Tetragonal MnNi2Al5 from first principles

This crystal was modelled from HfCo2Al5 (I4/mmm; itself a constructed crystal) by replacing Hf by Mn, then replacing Co by Ni.

How was it computed?
We optimised the atoms and lattice with plane-wave PBEsol in VASP, keeping the symmetry. For comparison we relaxed it with the machine-learned potential MACE-MPA-0.

Computing times, on virtual CPUs of a shared Intel Xeon server
Method | k-points | One run
PBEsol (VASP) | 10×10×10 | not given
SCAN (VASP) | 10×10×10 | not given
r2SCAN (GPAW) | 10×10×10 | 26 min on 8 CPUs
MACE-MPA-0 | n/a | under 1 s on 1 CPU
PBEsol+DMFT (w2dynamics) | 10×10×10 | not given
One run is the wall time to compute the 8-atom cell from scratch, at fixed geometry with those k-points, plus any analysis of its bands, orbitals and charges, which differs between methods. DMFT's k-points and times are for primitive cells, which can have fewer atoms, and one run covers its bands and all the iterations of its loop.

The formation energy's elemental references include antiferromagnetic fcc Mn. The anisotropy is the energy with the spins across an axis, as a mean over such directions, less that with them along it. Here that axis is the crystal's main axis of symmetry. It is the spin-orbit part alone, with no dipolar or shape energy, for a perfectly ordered crystal at 0 K, from the magnetic force theorem on a finer k-mesh than the one listed (in the first method, 17×17×17). In tests on 17 metals, PBEsol gave the measured sign for 16, but came within a factor of two for only 10. Bulk MnNi2Al5 was computed with parallel spins. At its relaxed geometry under PBEsol, one antiparallel start ends about 120 meV per magnetic atom higher, and no other order was tried.

What does the calculation predict?
Formation energy (eV/atom): PBEsol gives −0.417, MACE-MPA-0 gives −0.411
Spin moment per atom (μB): PBEsol gives 0.29
Volume per atom (Å³): PBEsol gives 12.95, MACE-MPA-0 gives 13.31
Magnetocrystalline anisotropy (positive for an easy axis), in meV/atom: PBEsol gives 0.004

It has no band gap in PBEsol, and the states at the Fermi level are mainly Mn d and Ni d. Dynamical mean-field theory (PBEsol+DMFT in w2dynamics; U = 6 eV and J = 0.76 eV on Mn d; U = 8.5 eV and J = 0.93 eV on Ni d) describes the paramagnet at 600 K. Such results depend on U and J. The paramagnet is a bad metal, in which d electrons of Mn scatter too strongly to form quasiparticles, so it has no mass enhancement. It has unscreened d moments of up to 2.1 μB.

What is known of its stability?
At 0 K, PBEsol finds no imaginary vibration at the zone centre.

Where are the atoms?
The crystal is tetragonal (I4/mmm). Its primitive cell in POSCAR format:
MnNi2Al5
1.0
0 -3.8488 0
-3.8488 0 0
1.9244 -1.9244 -6.9956
Al Ni Mn
5 2 1
Direct
0.5 0.5 0
0.6389 0.8611 0.7222
0.3611 0.1389 0.2778
0.1389 0.3611 0.7222
0.8611 0.6389 0.2778
0.248 0.752 0.504
0.752 0.248 0.496
0 0 0